Relaxed surfaces of PbBi4Nb2O11Te (Pmc21)

Miller indices refer to the conventional cell with roughly a = 19.1 Å, b = 5.6 Å, c = 5.6 Å. A slab's termination, or an adsorbate's site, needn't be the most stable one. Unless it was free, the lattice is the bulk crystal's, which may come from another functional.

A (100) slab (16 Bi, 8 Nb, 44 O, 4 Pb and 4 Te atoms), relaxed in r2SCAN:
76
Lattice="7.9718 0 0 0.0666 7.9715 0 0 0 33.6859" pbc="T T F"
Te 4.647 2.86 7.427
Te 4.728 6.842 7.419
Bi 3.242 0.828 9.11
Bi 3.235 4.858 9.088
Bi 6.805 0.884 9.423
Bi 6.906 4.86 9.435
O 7.039 2.865 10.417
O 7.014 6.875 10.443
O 0.802 0.857 10.545
O 4.909 0.94 10.537
O 4.97 4.886 10.501
O 2.868 2.934 10.612
O 0.758 4.878 10.657
O 2.917 6.794 10.712
Bi 0.88 2.769 11.682
Bi 0.871 6.852 11.69
Bi 4.508 2.689 11.966
Bi 4.658 6.486 11.989
O 7.128 0.935 12.826
O 3.044 1.364 12.881
O 3.493 4.856 12.896
O 6.724 5.178 12.863
Nb 6.947 0.97 14.608
Nb 6.948 4.965 14.641
O 3.278 7.036 14.572
O 5.071 1.251 14.749
O 1.089 5.181 14.654
Nb 2.952 0.918 14.753
O 7.218 3.061 14.79
Nb 2.955 4.927 14.783
O 1.066 0.985 14.979
O 2.983 3.071 15.016
O 7.026 7.05 15.031
O 5.111 4.968 15.131
O 3.283 0.971 16.734
O 3 5.3 16.739
Pb 4.883 2.827 16.795
Pb 0.864 2.858 16.823
O 6.953 1.314 16.947
Pb 0.93 6.812 16.891
Pb 4.883 6.844 16.863
O 7.302 4.957 16.952
O 1.092 0.982 18.555
O 3.007 3.065 18.655
O 5.085 4.971 18.707
O 7.002 7.057 18.67
Nb 6.908 0.941 18.903
Nb 6.972 4.904 18.932
O 1.118 5.237 18.937
O 3.265 7.046 18.896
Nb 2.929 0.979 19.045
O 5.042 1.196 19.032
O 7.23 3.05 19.114
Nb 2.994 4.956 19.078
O 7.446 0.87 20.79
O 2.705 1.193 20.823
O 7.063 5.349 20.805
O 3.175 4.921 20.86
Bi 0.639 2.5 21.696
Bi 0.555 6.675 21.72
Bi 4.824 2.866 21.996
Bi 4.899 6.755 22.004
O 4.711 0.892 23.029
O 6.87 2.808 22.974
O 4.821 4.842 23.141
O 0.956 4.926 23.149
O 6.887 6.92 23.074
O 0.951 0.9 23.185
O 2.995 2.889 23.243
O 3.086 6.851 23.269
Bi 2.886 0.874 24.251
Bi 2.852 4.87 24.263
Bi 7.187 0.872 24.598
Bi 7.261 4.813 24.576
Te 0.708 2.856 26.267
Te 0.694 6.846 26.259

A (100) slab (8 Bi, 4 Nb, 22 O, 2 Pb and 2 Te atoms), relaxed in r2SCAN with the first 16 atoms held:
38
Lattice="5.6133 0 0 0 5.6604 0 0 0 31.8899" pbc="T T F"
Bi 4.307 2.318 12.389
Bi 1.306 5.148 12.389
O 0.045 1.195 13.647
O 2.862 1.221 13.629
O 5.568 4.026 13.647
O 2.752 4.051 13.629
Bi 1.466 2.485 14.864
Bi 4.147 5.315 14.864
Te 4.208 2.696 16.843
Te 1.405 5.526 16.843
Bi 1.466 2.485 18.822
Bi 4.147 5.315 18.822
O 0.045 1.195 20.039
O 5.568 4.026 20.039
O 2.862 1.221 20.057
O 2.752 4.051 20.057
Pb 4.1 2.589 7.408
Pb 1.513 5.419 7.408
O 3.758 0.343 7.539
O 1.856 3.173 7.539
O 0.268 1.335 9.096
O 5.346 4.165 9.096
Nb 1.44 2.77 9.499
Nb 4.173 5.6 9.499
O 3.123 1.903 9.597
O 2.49 4.733 9.597
O 4.521 0.247 11.31
O 1.093 3.077 11.31
Bi 4.299 2.355 21.288
Bi 1.314 5.185 21.288
O 4.407 0.142 22.233
O 1.206 2.972 22.233
Nb 4.236 0.002 24.057
Nb 1.377 2.832 24.057
O 2.814 1.622 24.227
O 2.799 4.452 24.227
O 5.612 1.622 24.428
O 0.002 4.452 24.428
